Relaxed point defects in Ca3H5Cl (Cmcm)

Each is one defect in a periodic cell, named by the atoms that it adds and removes. Nearby atoms may have rearranged, and its site needn't be the most stable one. Unless it was free, the lattice is the bulk crystal's, which may come from another functional.

Cl in place of one Ca atom (Ca29Cl11H50, charge +1), loosely relaxed in r2SCAN:
90
Lattice="0 0 10.6503 -9.3304 -6.2168 0 9.3304 -6.2168 0" pbc="T T T"
Ca 3.611 -7.725 0.391
Ca 1.69 -1.602 0.445
Ca -1.931 -1.538 0.386
Ca -3.703 -7.922 0.519
H -5.67 -3.901 0.632
H -1.904 -3.899 0.604
H -0.121 -10.135 0.688
H 5.475 -3.895 0.667
H 1.757 -3.848 0.716
H -3.817 -5.75 1.33
H -7.389 -5.747 1.342
Cl -0.296 -6.442 1.431
H 3.667 -5.671 1.457
H 7.409 -5.745 1.453
Ca -0.104 -11.302 2.603
Cl 5.607 -8.313 2.612
Cl -5.712 -8.1 2.605
Ca 1.855 -5.176 2.592
Ca 5.566 -5.157 2.611
Cl -2.147 -8.783 2.749
Ca -5.696 -5.083 2.706
Cl -0.099 -2.031 2.655
Cl 2.011 -8.308 2.752
Ca -2 -4.927 2.801
H 3.657 -5.717 3.833
H 7.41 -5.713 3.797
H -7.564 -5.644 3.767
H -3.84 -5.599 3.76
H 0.074 -5.59 3.962
H -0.048 -10.06 4.603
Ca -0.17 -7.819 4.634
H 5.468 -3.855 4.636
H 1.829 -3.847 4.616
H -5.614 -3.856 4.661
H -1.947 -3.764 4.716
Ca 3.796 -7.855 4.811
Ca -3.828 -7.784 4.778
Ca 1.787 -1.517 4.844
Ca -1.907 -1.504 4.875
H -1.98 -6.226 5.058
H 1.743 -6.069 5.14
H 5.54 -6.272 5.342
H -5.66 -6.226 5.267
H 9.295 -6.214 5.345
Ca -1.925 -10.86 5.723
H 2.217 -6.349 5.736
Ca 1.786 -10.839 5.757
Ca -3.827 -4.699 5.805
Ca 3.746 -4.593 5.759
H -1.945 -8.611 5.942
Ca -0.136 -4.581 5.852
H -5.664 -8.581 5.99
H 1.808 -8.525 5.959
H 5.56 -8.632 6.08
H -0.074 -2.344 6.078
H -0.037 -6.753 6.617
H 3.467 -6.672 6.664
H -3.769 -6.794 6.815
H -7.517 -6.723 6.825
H 7.431 -6.683 6.801
Cl -0.089 -10.405 7.931
Ca -1.877 -7.366 7.873
Ca -5.669 -7.273 7.897
Ca 5.546 -7.171 7.919
Cl -5.669 -4.343 7.928
Cl 5.521 -4.291 7.909
Cl 1.842 -4.209 7.877
Cl -1.968 -4.371 7.967
Ca -0.049 -0.907 7.996
Ca 1.757 -7.247 8.133
H 3.738 -6.716 9.035
H -0.158 -6.638 8.996
H 7.382 -6.702 9.111
H -7.331 -6.607 9.269
H -4.055 -6.614 9.343
H -2.25 -8.665 9.678
H 2.096 -8.648 9.741
H -0.06 -2.432 9.811
H 5.533 -8.536 9.852
H -5.677 -8.539 9.984
H -2.398 -6.31 9.996
Ca 0.068 -4.725 10.044
Ca 3.701 -4.663 10.112
Ca -3.848 -4.491 10.098
Ca -1.928 -10.836 10.172
Ca 1.65 -10.717 10.161
H -1.678 -6.562 10.208
H 1.968 -6.063 10.285
H -0.051 -0.077 10.52
H 5.528 -6.231 10.634

Cl in place of one Ca atom (Ca29Cl11H50, charge +3), loosely relaxed in r2SCAN:
90
Lattice="0 0 10.6503 -9.3304 -6.2168 0 9.3304 -6.2168 0" pbc="T T T"
H 0.041 -12.276 0.375
H -1.353 -6.384 0.487
H 1.363 -6.428 0.464
Ca -1.875 -1.622 0.536
Ca 1.875 -1.628 0.525
Ca -3.599 -7.821 0.554
Ca 3.598 -7.826 0.553
H -5.612 -3.895 0.658
H -1.88 -3.887 0.668
H 1.88 -3.895 0.668
H 5.605 -3.887 0.665
Cl -0.005 -9.54 0.798
H -7.377 -5.738 1.276
H -3.827 -5.693 1.332
H 3.827 -5.701 1.331
H 7.355 -5.733 1.279
H -0.01 -5.524 1.47
Cl 5.597 -8.157 2.618
Cl -5.599 -8.142 2.617
Cl 0.001 -1.883 2.619
Ca -5.595 -5.107 2.747
Cl -1.995 -8.012 2.796
Cl 1.99 -8.014 2.791
Ca -1.858 -5.16 2.781
Ca 1.851 -5.167 2.779
Ca 5.592 -5.11 2.751
Ca -0.001 -11.382 2.85
H -7.44 -5.652 3.795
H 7.44 -5.654 3.796
H -3.752 -5.613 3.813
H 3.748 -5.611 3.806
H -0.003 -5.643 3.863
H -0.002 -10.012 4.637
H -5.578 -3.781 4.636
H -1.853 -3.765 4.606
H 1.856 -3.763 4.6
H 5.578 -3.779 4.634
Ca -0.002 -7.746 4.813
Ca -3.75 -7.722 4.893
Ca 3.748 -7.722 4.889
Ca -1.891 -1.523 4.852
Ca 1.892 -1.521 4.852
H -0.001 -12.412 5.261
H -5.604 -6.193 5.32
H 5.604 -6.191 5.301
H -1.903 -6.124 5.396
H 1.903 -6.12 5.38
Ca -1.895 -10.839 5.791
Ca 1.893 -10.837 5.79
Ca -3.718 -4.618 5.794
Ca 0.002 -4.622 5.808
Ca 3.716 -4.62 5.789
H 0.002 -2.357 6.001
H -5.6 -8.581 6.057
H -1.873 -8.585 6.065
H 1.87 -8.582 6.062
H 5.6 -8.577 6.054
H 0.002 -6.721 6.737
H -7.458 -6.729 6.852
H -3.733 -6.699 6.883
H 3.734 -6.699 6.882
H 7.454 -6.732 6.854
Ca -5.566 -7.227 7.917
Ca -1.822 -7.164 7.881
Ca 1.824 -7.164 7.885
Ca 5.567 -7.236 7.922
Ca -0.001 -1.068 7.853
Cl -0.003 -10.552 7.96
Cl 5.522 -4.36 7.96
Cl -5.523 -4.34 7.958
Cl -1.872 -4.076 8.045
Cl 1.874 -4.079 8.047
H -0.002 -6.463 9.038
H -7.409 -6.628 9.306
H 7.422 -6.627 9.313
H -3.76 -6.502 9.387
H 3.748 -6.505 9.392
H 2.301 -8.553 9.581
H -2.298 -8.549 9.581
Ca 1.918 -10.651 10.009
Ca -1.927 -10.649 10.015
H -5.544 -8.378 10.031
H 5.547 -8.369 10.036
H 0.001 -2.251 9.992
Ca -3.741 -4.434 10.148
Ca 3.746 -4.435 10.149
Ca -0.002 -4.602 10.155
H -0.022 -0.212 10.325
H -1.844 -6.376 10.512
H 1.87 -6.349 10.512

Cl in place of one Ca atom (Ca29Cl11H50, charge -1), loosely relaxed in r2SCAN:
90
Lattice="0 0 10.6503 -9.3304 -6.2168 0 9.3304 -6.2168 0" pbc="T T T"
H -5.607 -6.161 0.024
H 5.608 -6.163 0.014
H -0.011 -12.3 0.37
Ca -3.64 -7.684 0.448
Ca 3.639 -7.685 0.447
Ca -1.981 -1.569 0.488
Ca 1.983 -1.567 0.489
Cl -0.001 -9.611 0.732
H -5.571 -3.758 0.775
H -1.957 -3.766 0.756
H 1.957 -3.762 0.758
H 5.57 -3.76 0.777
H -7.55 -5.692 1.435
H 7.552 -5.694 1.434
H -3.742 -5.631 1.51
H 3.75 -5.632 1.51
H -0.004 -5.153 1.66
Cl 0 -1.796 2.63
Cl -5.583 -8.05 2.683
Cl 5.582 -8.053 2.68
Ca -1.867 -5.22 2.693
Ca 1.867 -5.223 2.679
Ca -5.599 -5.139 2.657
Ca 5.596 -5.141 2.665
Ca 0.004 -11.353 2.849
Cl -1.979 -8.061 2.804
Cl 1.98 -8.064 2.804
H -7.433 -5.625 3.849
H 3.77 -5.626 3.85
H 7.437 -5.623 3.846
H 0.004 -5.723 3.872
H -3.777 -5.625 3.85
H -5.581 -3.793 4.633
H -1.857 -3.765 4.57
H 1.858 -3.768 4.569
H 5.582 -3.792 4.631
H 0 -10.009 4.681
Ca -1.89 -1.513 4.839
Ca 1.89 -1.514 4.839
Ca -3.718 -7.721 4.904
Ca 0 -7.739 4.877
Ca 3.717 -7.722 4.903
H -0.001 -12.401 5.265
H 5.62 -6.201 5.338
H -1.892 -6.127 5.327
H 1.891 -6.132 5.346
H -5.619 -6.206 5.357
Ca -1.892 -10.852 5.823
Ca 1.893 -10.854 5.824
Ca 0.001 -4.658 5.78
Ca -3.705 -4.642 5.785
Ca 3.706 -4.642 5.783
H 0 -2.374 5.963
H -5.596 -8.59 6.055
H -1.865 -8.587 6.12
H 1.863 -8.589 6.121
H 5.595 -8.587 6.053
H -7.473 -6.764 6.823
H 7.467 -6.762 6.823
H -3.718 -6.705 6.839
H -0.004 -6.707 6.79
H 3.725 -6.707 6.838
Cl -5.523 -4.379 7.926
Cl 5.524 -4.381 7.925
Ca 0 -1.141 7.875
Cl -0.001 -10.636 7.999
Ca -5.573 -7.227 7.979
Ca 5.566 -7.23 7.987
Cl -1.846 -4.109 7.973
Cl 1.849 -4.116 7.975
Ca -1.841 -7.102 8.093
Ca 1.843 -7.105 8.08
H 0.005 -6.555 9.068
H -7.551 -6.71 9.204
H 7.548 -6.714 9.201
H -3.796 -6.621 9.151
H 3.787 -6.615 9.152
H -2.337 -8.668 9.59
H 2.334 -8.666 9.587
H -5.551 -8.561 9.915
H 5.551 -8.563 9.915
H 0.001 -2.298 10.001
Ca -2.054 -10.768 10.107
Ca 2.05 -10.766 10.107
Ca -3.715 -4.622 10.199
Ca 3.713 -4.621 10.203
Ca 0 -4.777 10.269
H 0.006 -0.316 10.357
H -1.978 -6.081 10.524
H 1.976 -6.075 10.558

Cl in place of one Ca atom (Ca29Cl11H50, charge -3), loosely relaxed in r2SCAN:
90
Lattice="0 0 10.6503 -9.3304 -6.2168 0 9.3304 -6.2168 0" pbc="T T T"
H -5.583 -6.141 0.274
H 5.584 -6.146 0.27
Ca -3.707 -7.672 0.458
Ca 3.706 -7.668 0.456
Ca -1.885 -1.509 0.474
Ca 1.886 -1.506 0.472
H -1.93 -3.764 0.785
H 1.928 -3.761 0.783
H 3.696 -9.965 0.864
H 5.631 -3.752 0.866
H -0.002 -10.307 0.967
H -7.494 -5.697 1.506
H 7.492 -5.7 1.508
H -3.643 -5.611 1.527
H 3.647 -5.607 1.528
H -0.002 -5.367 1.645
Ca -5.592 -5.256 2.61
Ca 5.591 -5.26 2.615
Ca -0.001 -11.539 2.734
Cl -5.606 -8.139 2.702
Cl 5.602 -8.14 2.701
Cl -1.899 -8.039 2.72
Cl 1.897 -8.034 2.724
Cl 0 -1.992 2.676
Ca -1.832 -5.182 2.765
Ca 1.834 -5.172 2.753
H -7.419 -5.779 3.839
H 7.42 -5.78 3.839
H -3.731 -5.718 3.872
H 3.721 -5.718 3.876
H 0.007 -5.709 4.011
H 0.001 -10.124 4.581
H -5.603 -3.886 4.564
H 5.6 -3.887 4.563
H -1.871 -3.86 4.667
H 1.87 -3.861 4.668
Ca -0.003 -7.863 4.867
Ca -3.684 -7.812 4.879
Ca 3.684 -7.812 4.881
Ca -1.872 -1.624 4.892
Ca 1.871 -1.625 4.893
H -0.001 -0.077 5.199
H 5.593 -6.296 5.348
H -5.593 -6.299 5.358
H -1.872 -6.182 5.507
H 1.869 -6.181 5.552
Ca -1.88 -10.976 5.778
Ca 1.879 -10.977 5.779
Ca -3.761 -4.728 5.819
Ca 3.759 -4.727 5.825
H -5.511 -8.666 5.971
H -1.89 -8.715 6.005
H 1.886 -8.713 6.011
H 5.513 -8.666 5.971
Ca 0 -4.798 6.068
H -0.002 -2.47 6.056
H -0.009 -7.147 6.831
H -7.49 -6.858 6.829
H 7.486 -6.859 6.83
H -3.71 -6.841 6.86
H 3.718 -6.846 6.86
Cl -0.002 -10.792 7.87
Cl -5.609 -4.522 7.899
Cl 5.611 -4.52 7.901
Ca -5.584 -7.364 7.966
Ca 5.581 -7.365 7.971
Cl -2.104 -3.821 7.97
Cl 2.105 -3.802 7.976
Ca 0 -1.128 8.089
Ca -1.829 -7.142 8.168
Ca 1.83 -7.141 8.155
H 0.007 -5.687 8.317
H -7.409 -6.717 9.189
H 7.408 -6.721 9.19
H -3.894 -6.575 9.176
H 3.892 -6.567 9.175
H -2.72 -8.732 9.521
H 2.729 -8.729 9.511
Cl 0.007 -8.267 9.863
H -5.553 -8.534 10.027
H 5.555 -8.536 10.024
H -0.001 -2.446 9.993
Ca -3.787 -4.59 10.218
Ca 3.787 -4.587 10.217
Ca -1.781 -10.695 10.262
Ca 1.78 -10.689 10.259
H -1.973 -6.019 10.302
H 1.974 -6.015 10.306
Ca -0.001 -4.739 10.266
H -0.001 -0.087 10.596

H in place of one Ca atom (Ca29Cl10H51, charge -1), loosely relaxed in r2SCAN:
90
Lattice="0 0 10.6503 -9.3304 -6.2168 0 9.3304 -6.2168 0" pbc="T T T"
H -5.593 -6.184 0.146
H 5.587 -6.186 0.16
Ca -3.667 -7.749 0.445
Ca 3.679 -7.744 0.466
Ca -1.878 -1.525 0.467
Ca 1.876 -1.534 0.472
H 0.01 -10.121 0.706
H -1.913 -3.799 0.727
H 1.915 -3.798 0.736
H -5.584 -3.801 0.789
H 5.585 -3.797 0.793
H -7.487 -5.688 1.507
H -3.63 -5.69 1.472
H 3.641 -5.683 1.49
H 7.486 -5.676 1.501
H -0.005 -5.332 1.593
Ca -5.583 -5.235 2.626
Ca 5.583 -5.23 2.627
Ca -0.005 -11.329 2.657
Cl -5.612 -8.13 2.683
Cl 5.609 -8.135 2.684
Ca -1.831 -5.184 2.712
Ca 1.824 -5.196 2.711
Cl -0.007 -1.882 2.669
Cl -1.884 -8.07 2.756
Cl 1.873 -8.075 2.756
H -7.461 -5.662 3.828
H 7.454 -5.669 3.83
H -3.718 -5.684 3.857
H -0.009 -5.701 3.941
H 3.712 -5.689 3.861
H -0.006 -10.005 4.643
H -5.595 -3.836 4.602
H -1.856 -3.814 4.626
H 1.847 -3.814 4.624
H 5.58 -3.838 4.601
Ca -3.732 -7.781 4.849
Ca 3.711 -7.779 4.858
Ca -0.006 -7.747 4.947
Ca -1.86 -1.534 4.867
Ca 1.85 -1.532 4.863
H -0.003 -12.418 5.308
H -5.612 -6.241 5.334
H 5.599 -6.246 5.34
H -1.829 -6.211 5.527
H 1.812 -6.206 5.505
Ca -1.872 -10.893 5.787
Ca 1.857 -10.89 5.787
Ca -3.746 -4.673 5.8
Ca 3.732 -4.679 5.805
Ca -0.004 -4.642 5.873
H -5.598 -8.626 6.037
H 5.58 -8.625 6.029
H -1.881 -8.618 6.108
H 1.857 -8.614 6.119
H -0.001 -2.376 6.058
H -7.496 -6.758 6.825
H -3.786 -6.777 6.806
H 3.753 -6.789 6.821
H 7.485 -6.76 6.823
H -0.007 -6.643 7.208
Cl 5.567 -4.404 7.944
Cl -0.001 -10.562 7.984
Ca -5.636 -7.27 7.964
Ca 5.627 -7.273 7.96
Ca -2.02 -7.186 8.019
Cl -5.584 -4.381 7.952
Cl 1.884 -4.161 7.973
Cl -1.901 -4.132 7.96
Ca 1.982 -7.193 8.068
Ca -0.012 -1.012 8.054
H -7.437 -6.736 9.175
H -3.852 -6.661 9.153
H 3.849 -6.682 9.163
H 7.427 -6.724 9.177
H -2.295 -8.706 9.641
H -0.118 -7.677 9.571
H 2.238 -8.705 9.698
H 0.462 -8.167 9.725
H -5.574 -8.591 9.928
H 5.569 -8.589 9.934
H 0.001 -2.421 9.945
Ca 1.849 -10.851 10.216
Ca -1.845 -10.823 10.212
H -1.809 -6.147 10.182
H 1.86 -6.117 10.248
Ca -3.732 -4.642 10.179
Ca 3.737 -4.649 10.188
Ca 0.004 -4.679 10.251
H 0.003 -0.068 10.59

Ca in place of one Cl atom (Ca31Cl9H50, charge +1), loosely relaxed in r2SCAN:
90
Lattice="0 0 10.6503 -9.3304 -6.2168 0 9.3304 -6.2168 0" pbc="T T T"
H -1.849 -6.171 0.163
H 1.849 -6.174 0.17
Ca -3.783 -7.778 0.437
Ca 3.786 -7.779 0.434
Ca -0.002 -7.791 0.465
Ca -1.86 -1.424 0.459
Ca 1.864 -1.425 0.456
H 0.001 -10.019 0.707
H -5.56 -3.802 0.697
H 5.562 -3.805 0.695
H -1.695 -3.748 1.038
H 1.696 -3.749 1.034
H -3.821 -5.72 1.468
H 3.827 -5.723 1.466
H -7.439 -5.611 1.463
H 7.438 -5.609 1.463
H -0.001 -5.522 1.577
Ca 0.002 -11.531 2.674
Cl -1.877 -8.291 2.66
Cl 1.879 -8.286 2.66
Cl -5.603 -8.069 2.659
Cl 5.603 -8.064 2.662
Ca -2.016 -5.538 2.661
Ca 2.016 -5.533 2.659
Ca -5.635 -5.132 2.653
Ca 5.637 -5.127 2.658
Ca 0 -3.31 2.661
H 0.001 -5.53 3.747
H -3.827 -5.724 3.853
H 3.828 -5.723 3.852
H -7.424 -5.609 3.856
H 7.428 -5.608 3.855
H -1.696 -3.749 4.284
H 1.695 -3.748 4.284
H 0.001 -10.015 4.613
H -5.558 -3.806 4.623
H 5.561 -3.804 4.623
Ca -3.784 -7.78 4.882
Ca 0 -7.788 4.855
Ca 3.787 -7.781 4.885
Ca -1.86 -1.421 4.86
Ca 1.861 -1.424 4.864
H -1.849 -6.172 5.157
H 1.854 -6.172 5.158
H 0 -12.378 5.334
H -5.593 -6.206 5.443
H 5.597 -6.2 5.434
Ca -1.856 -10.837 5.797
Ca 1.858 -10.838 5.796
Ca -3.755 -4.679 5.786
Ca 0.002 -4.681 5.786
Ca 3.759 -4.679 5.786
H -5.672 -8.628 6.047
H -1.878 -8.572 6.028
H 1.879 -8.573 6.027
H 5.675 -8.626 6.049
H -0.002 -2.409 6.017
H -7.48 -6.684 6.836
H -3.69 -6.742 6.815
H 0.001 -6.749 6.794
H 3.695 -6.741 6.815
H 7.478 -6.685 6.839
Cl 0.001 -10.385 7.982
Ca -1.854 -7.283 7.987
Ca 1.859 -7.285 7.984
Ca -5.606 -7.173 7.974
Ca 5.601 -7.171 7.985
Cl -1.861 -4.364 7.985
Cl 1.863 -4.364 7.985
Cl -5.589 -4.228 7.986
Cl 5.591 -4.225 7.985
Ca 0.005 -0.947 8
H -7.461 -6.687 9.132
H 7.468 -6.688 9.132
H -3.698 -6.74 9.154
H 0.004 -6.749 9.178
H 3.693 -6.739 9.156
H -5.669 -8.624 9.921
H -1.877 -8.573 9.941
H 1.879 -8.573 9.943
H 5.674 -8.626 9.923
H 0 -2.412 9.951
Ca -1.852 -10.837 10.172
Ca 1.856 -10.84 10.171
Ca -3.756 -4.679 10.184
Ca 0 -4.681 10.185
Ca 3.756 -4.676 10.183
H 5.596 -6.201 10.538
H 0.002 -12.388 10.577
H -5.594 -6.195 10.561

Ca in place of one Cl atom (Ca31Cl9H50, charge +3), loosely relaxed in r2SCAN:
90
Lattice="0 0 10.6503 -9.3304 -6.2168 0 9.3304 -6.2168 0" pbc="T T T"
H -1.837 -6.13 0.197
H 1.838 -6.133 0.194
Ca -3.769 -7.73 0.436
Ca 3.772 -7.732 0.433
Ca -1.973 -1.46 0.399
Ca 1.976 -1.461 0.398
Ca -0.002 -7.79 0.458
H 0.002 -10.145 0.589
H -5.536 -3.765 0.698
H 5.536 -3.766 0.698
H -1.677 -3.683 1.045
H 1.681 -3.684 1.043
H -7.477 -5.632 1.386
H 7.479 -5.632 1.385
H -3.843 -5.694 1.475
H 3.843 -5.697 1.475
H 0.002 -1.222 1.463
H 0.001 -5.391 1.607
Ca 0.002 -3.087 2.582
Ca 0 -11.548 2.661
Cl -1.877 -8.326 2.66
Cl 1.879 -8.325 2.661
Cl -5.655 -8.025 2.662
Cl 5.656 -8.026 2.662
Ca -1.992 -5.522 2.677
Ca 1.991 -5.52 2.679
Ca -5.646 -5.077 2.663
Ca 5.651 -5.078 2.662
H 0 -5.754 3.793
H 0.001 -1.266 3.808
H -7.481 -5.651 3.934
H -3.852 -5.685 3.858
H 3.856 -5.685 3.857
H 7.483 -5.651 3.935
H -1.576 -3.706 4.187
H 1.579 -3.706 4.189
H -5.539 -3.773 4.627
H 5.542 -3.773 4.626
H 0.002 -10.169 4.729
Ca 0.001 -7.816 4.869
Ca -3.78 -7.737 4.892
Ca 3.783 -7.738 4.895
Ca -1.948 -1.489 4.906
Ca 1.95 -1.49 4.909
H -1.895 -6.105 5.187
H 1.898 -6.107 5.181
H -5.631 -6.171 5.525
H 5.634 -6.171 5.521
Ca -1.962 -10.735 5.848
Ca -3.754 -4.665 5.812
Ca 0.001 -4.691 5.751
Ca 3.756 -4.664 5.812
Ca 1.964 -10.736 5.85
H -1.897 -8.516 6.019
H 1.899 -8.516 6.02
H 0 -2.391 6.045
H -5.653 -8.61 6.078
H 5.657 -8.61 6.079
H -3.711 -6.714 6.833
H 0.002 -6.722 6.78
H 3.712 -6.711 6.833
H -7.656 -6.594 6.773
H 7.657 -6.594 6.773
Cl 0 -10.344 7.981
Ca -1.847 -7.23 7.978
Ca 1.851 -7.229 7.981
Ca -5.608 -7.093 7.985
Ca 5.604 -7.094 7.988
Cl -1.839 -4.273 7.988
Cl 1.84 -4.273 7.988
Cl -5.554 -4.159 7.988
Cl 5.557 -4.161 7.988
Ca 0.003 -1.18 7.982
H -3.692 -6.688 9.153
H 0.001 -6.714 9.19
H 3.694 -6.688 9.154
H -7.654 -6.576 9.187
H 7.653 -6.577 9.185
H -5.633 -8.591 9.875
H 5.637 -8.592 9.877
H 0.001 -2.374 9.932
H -1.891 -8.504 9.95
H 1.89 -8.505 9.953
Ca -1.964 -10.718 10.123
Ca 1.966 -10.72 10.121
Ca 0.001 -4.665 10.19
Ca -3.733 -4.645 10.185
Ca 3.733 -4.645 10.184
H -5.624 -6.162 10.447
H 5.626 -6.162 10.448

Ca in place of one Cl atom (Ca31Cl9H50, charge -1), loosely relaxed in r2SCAN:
90
Lattice="0 0 10.6503 -9.3304 -6.2168 0 9.3304 -6.2168 0" pbc="T T T"
H -0.003 -12.389 0.005
H -1.847 -6.193 0.142
H 1.85 -6.196 0.143
Ca -3.777 -7.789 0.44
Ca 3.786 -7.79 0.44
Ca 0.002 -7.791 0.481
Ca -1.853 -1.44 0.48
Ca 1.853 -1.445 0.472
H -0.004 -10.026 0.703
H -5.567 -3.815 0.685
H 5.56 -3.815 0.688
H -1.707 -3.759 1.026
H 1.692 -3.763 1.018
H -3.806 -5.745 1.472
H 3.809 -5.746 1.468
H -7.426 -5.595 1.464
H 7.423 -5.599 1.464
H 0 -5.528 1.568
Ca -0.001 -11.562 2.664
Cl -1.924 -8.346 2.659
Cl 1.931 -8.344 2.665
Cl -5.583 -8.04 2.661
Cl 5.587 -8.04 2.664
Ca -1.98 -5.567 2.667
Ca 1.979 -5.567 2.658
Ca -5.61 -5.137 2.658
Ca 5.609 -5.137 2.669
Ca 0.002 -3.309 2.662
H 0 -5.528 3.757
H -3.81 -5.744 3.857
H 3.805 -5.746 3.853
H -7.423 -5.601 3.861
H 7.426 -5.593 3.861
H -1.688 -3.762 4.306
H 1.711 -3.759 4.301
H 0.006 -10.026 4.622
H -5.561 -3.816 4.64
H 5.566 -3.815 4.64
Ca -0.003 -7.791 4.843
Ca 1.855 -1.44 4.846
Ca -3.784 -7.79 4.885
Ca 3.778 -7.789 4.885
Ca -1.851 -1.443 4.85
H -1.85 -6.196 5.181
H 1.846 -6.193 5.185
H 0.003 -12.388 5.323
H -5.598 -6.213 5.425
H 5.598 -6.21 5.418
Ca -1.857 -10.849 5.801
Ca 1.861 -10.847 5.801
Ca -3.751 -4.683 5.772
Ca -0.002 -4.68 5.778
Ca 3.747 -4.684 5.763
H -1.883 -8.585 6.045
H 1.862 -8.585 6.048
H -0.004 -2.412 6.028
H -5.678 -8.631 6.054
H 5.651 -8.631 6.058
H -0.001 -6.753 6.791
H -7.479 -6.706 6.829
H -3.7 -6.748 6.817
H 3.699 -6.746 6.815
H 7.482 -6.702 6.83
Cl -0.003 -10.465 7.987
Ca -1.848 -7.254 7.991
Ca 1.851 -7.253 7.986
Ca -5.609 -7.171 7.994
Ca 5.607 -7.17 7.982
Cl -1.874 -4.351 7.986
Cl -5.594 -4.27 7.992
Cl 1.869 -4.35 7.99
Cl 5.589 -4.266 7.983
Ca 0.002 -0.973 7.987
H -7.481 -6.702 9.145
H 7.48 -6.705 9.146
H 0.002 -6.752 9.185
H -3.699 -6.748 9.16
H 3.7 -6.747 9.159
H -5.651 -8.631 9.917
H -1.865 -8.585 9.927
H 1.882 -8.586 9.932
H 5.677 -8.632 9.922
H 0.002 -2.411 9.948
Ca 1.855 -10.85 10.173
Ca -1.862 -10.846 10.174
Ca -3.748 -4.686 10.211
Ca -0.001 -4.679 10.197
Ca 3.749 -4.683 10.204
H -5.598 -6.211 10.558
H 5.599 -6.212 10.55

Ca in place of one Cl atom (Ca31Cl9H50, charge +2, atomic moments summing to 0.3 μB), relaxed in r2SCAN:
90
Lattice="0 0 10.6503 -9.3304 -6.2168 0 9.3304 -6.2168 0" pbc="T T T"
H -1.832 -6.122 0.208
H 1.832 -6.124 0.207
Ca -3.777 -7.733 0.444
Ca 3.779 -7.733 0.441
Ca 1.94 -1.45 0.376
Ca -1.938 -1.449 0.377
Ca -0.001 -7.783 0.469
H 0.001 -10.087 0.636
H -5.54 -3.767 0.701
H 5.543 -3.768 0.701
H -1.683 -3.684 1.039
H 1.685 -3.685 1.037
H -7.467 -5.642 1.401
H 7.47 -5.642 1.399
H -3.842 -5.691 1.476
H 3.844 -5.693 1.473
H 0.001 -1.247 1.458
H 0.001 -5.37 1.613
Ca 0.002 -3.091 2.583
Ca 0 -11.63 2.666
Cl -1.899 -8.282 2.662
Cl 1.901 -8.282 2.662
Cl -5.663 -8.032 2.662
Cl 5.664 -8.031 2.661
Ca -1.995 -5.503 2.674
Ca 1.996 -5.502 2.674
Ca -5.652 -5.084 2.663
Ca 5.656 -5.084 2.662
H 0.001 -5.751 3.791
H 0.001 -1.287 3.806
H -7.467 -5.659 3.918
H -3.852 -5.683 3.858
H 3.853 -5.68 3.854
H 7.469 -5.659 3.917
H -1.578 -3.708 4.195
H 1.582 -3.708 4.196
H -5.544 -3.774 4.624
H 5.546 -3.774 4.622
H 0.001 -10.111 4.677
Ca 0.001 -7.809 4.857
Ca -3.788 -7.74 4.885
Ca 3.791 -7.739 4.884
Ca -1.909 -1.474 4.927
Ca 1.911 -1.475 4.93
H -1.895 -6.099 5.189
H 1.899 -6.098 5.187
H -5.621 -6.173 5.517
H 5.622 -6.174 5.512
Ca -1.925 -10.753 5.824
Ca 1.926 -10.755 5.826
Ca -3.762 -4.666 5.812
Ca 0.001 -4.694 5.759
Ca 3.764 -4.666 5.81
H -1.902 -8.518 6.01
H 1.905 -8.519 6.01
H -5.659 -8.613 6.076
H 5.661 -8.612 6.079
H -0.001 -2.415 6.086
H -3.709 -6.723 6.831
H 0.001 -6.739 6.781
H 3.71 -6.721 6.829
H -7.611 -6.587 6.795
H 7.613 -6.585 6.795
Cl 0 -10.29 7.981
Ca -1.848 -7.254 7.977
Ca 1.852 -7.254 7.977
Ca -5.613 -7.093 7.985
Ca 5.61 -7.093 7.986
Cl -1.854 -4.328 7.989
Cl 1.856 -4.33 7.987
Cl -5.57 -4.16 7.989
Cl 5.573 -4.16 7.987
Ca 0.004 -1.068 7.978
H -3.688 -6.696 9.158
H 0.002 -6.729 9.189
H 3.689 -6.696 9.157
H -7.614 -6.563 9.168
H 7.613 -6.568 9.166
H -5.636 -8.593 9.876
H 5.639 -8.594 9.879
H 0.002 -2.393 9.889
H -1.895 -8.506 9.96
H 1.895 -8.506 9.961
Ca -1.927 -10.735 10.143
Ca 1.929 -10.737 10.142
Ca 0 -4.663 10.184
Ca -3.739 -4.646 10.183
Ca 3.742 -4.645 10.181
H -5.613 -6.163 10.463
H 5.616 -6.162 10.459
